Relaxed structures: Sr3BeN2O

In Sr3BeN2O, every Sr atom was replaced by Ca, Ba or Pb. Each began in the structure of Sr3BeN2O, and the atoms and the lattice relaxed within its symmetry.

Sr3BeN2O (P4/mmm), relaxed in BLYP (VASP):
{"group": "P4/mmm", "cell": {"a": 3.84, "c": 8.58}, "sites": [["Be", "1b", 0, 0, 0.5], ["N", "2g", 0, 0, 0.3198], ["O", "1c", 0.5, 0.5, 0], ["Sr", "1a", 0, 0, 0], ["Sr", "2h", 0.5, 0.5, 0.2902]]}

Sr3BeN2O (P4/mmm), relaxed in r2SCANh (our DFT code):
{"group": "P4/mmm", "cell": {"a": 3.765, "c": 8.45}, "sites": [["Be", "1b", 0, 0, 0.5], ["N", "2g", 0, 0, 0.3181], ["O", "1c", 0.5, 0.5, 0], ["Sr", "1a", 0, 0, 0], ["Sr", "2h", 0.5, 0.5, 0.2902]]}

Ca3BeN2O (P4/mmm), relaxed in BLYP (VASP):
{"group": "P4/mmm", "cell": {"a": 3.561, "c": 8.205}, "sites": [["Be", "1b", 0, 0, 0.5], ["Ca", "1a", 0, 0, 0], ["Ca", "2h", 0.5, 0.5, 0.2827], ["N", "2g", 0, 0, 0.3125], ["O", "1c", 0.5, 0.5, 0]]}

Ba3BeN2O (P4/mmm), relaxed in PBEsol (our DFT code):
{"group": "P4/mmm", "cell": {"a": 4.006, "c": 8.736}, "sites": [["Ba", "1a", 0, 0, 0], ["Ba", "2h", 0.5, 0.5, 0.2955], ["Be", "1b", 0, 0, 0.5], ["N", "2g", 0, 0, 0.3225], ["O", "1c", 0.5, 0.5, 0]]}

Ba3BeN2O (P4/mmm), relaxed in BLYP (VASP):
{"group": "P4/mmm", "cell": {"a": 4.137, "c": 8.922}, "sites": [["Ba", "1a", 0, 0, 0], ["Ba", "2h", 0.5, 0.5, 0.2955], ["Be", "1b", 0, 0, 0.5], ["N", "2g", 0, 0, 0.326], ["O", "1c", 0.5, 0.5, 0]]}

Ba3BeN2O (P4/mmm), relaxed in r2SCANh (our DFT code):
{"group": "P4/mmm", "cell": {"a": 4.048, "c": 8.799}, "sites": [["Ba", "1a", 0, 0, 0], ["Ba", "2h", 0.5, 0.5, 0.2955], ["Be", "1b", 0, 0, 0.5], ["N", "2g", 0, 0, 0.3247], ["O", "1c", 0.5, 0.5, 0]]}

Pb3BeN2O (P4/mmm), unstable to distortion according to a learned potential, relaxed in PBEsol (our DFT code):
{"group": "P4/mmm", "cell": {"a": 3.738, "c": 8.316}, "sites": [["Be", "1b", 0, 0, 0.5], ["N", "2g", 0, 0, 0.3137], ["O", "1c", 0.5, 0.5, 0], ["Pb", "1a", 0, 0, 0], ["Pb", "2h", 0.5, 0.5, 0.2954]]}

Pb3BeN2O (P4/mmm), unstable to distortion according to a learned potential, relaxed in BLYP (VASP):
{"group": "P4/mmm", "cell": {"a": 3.904, "c": 8.488}, "sites": [["Be", "1b", 0, 0, 0.5], ["N", "2g", 0, 0, 0.3182], ["O", "1c", 0.5, 0.5, 0], ["Pb", "1a", 0, 0, 0], ["Pb", "2h", 0.5, 0.5, 0.2928]]}

Pb3BeN2O (P4/mmm), unstable to distortion according to a learned potential, relaxed in HSE06 (our DFT code):
{"group": "P4/mmm", "cell": {"a": 3.786, "c": 8.276}, "sites": [["Be", "1b", 0, 0, 0.5], ["N", "2g", 0, 0, 0.3139], ["O", "1c", 0.5, 0.5, 0], ["Pb", "1a", 0, 0, 0], ["Pb", "2h", 0.5, 0.5, 0.2942]]}

Ca3BeN2O (P4/mmm), held on the lattice of Sr3BeN2O, relaxed in r2SCAN (our DFT code):
{"group": "P4/mmm", "cell": {"a": 3.771, "c": 8.46}, "sites": [["Be", "1b", 0, 0, 0.5], ["Ca", "1a", 0, 0, 0], ["Ca", "2h", 0.5, 0.5, 0.2774], ["N", "2g", 0, 0, 0.3127], ["O", "1c", 0.5, 0.5, 0]]}

Ca3BeN2O (P4/mmm), held on the lattice of Sr3BeN2O, relaxed in PBEsol (our DFT code):
{"group": "P4/mmm", "cell": {"a": 3.738, "c": 8.411}, "sites": [["Be", "1b", 0, 0, 0.5], ["Ca", "1a", 0, 0, 0], ["Ca", "2h", 0.5, 0.5, 0.2771], ["N", "2g", 0, 0, 0.3111], ["O", "1c", 0.5, 0.5, 0]]}

Ca3BeN2O (P4/mmm), held on the lattice of Sr3BeN2O, relaxed in BLYP (VASP):
{"group": "P4/mmm", "cell": {"a": 3.84, "c": 8.58}, "sites": [["Be", "1b", 0, 0, 0.5], ["Ca", "1a", 0, 0, 0], ["Ca", "2h", 0.5, 0.5, 0.277], ["N", "2g", 0, 0, 0.3151], ["O", "1c", 0.5, 0.5, 0]]}

Ca3BeN2O (P4/mmm), held on the lattice of Sr3BeN2O, relaxed in HSE06 (our DFT code):
{"group": "P4/mmm", "cell": {"a": 3.764, "c": 8.452}, "sites": [["Be", "1b", 0, 0, 0.5], ["Ca", "1a", 0, 0, 0], ["Ca", "2h", 0.5, 0.5, 0.2774], ["N", "2g", 0, 0, 0.3133], ["O", "1c", 0.5, 0.5, 0]]}
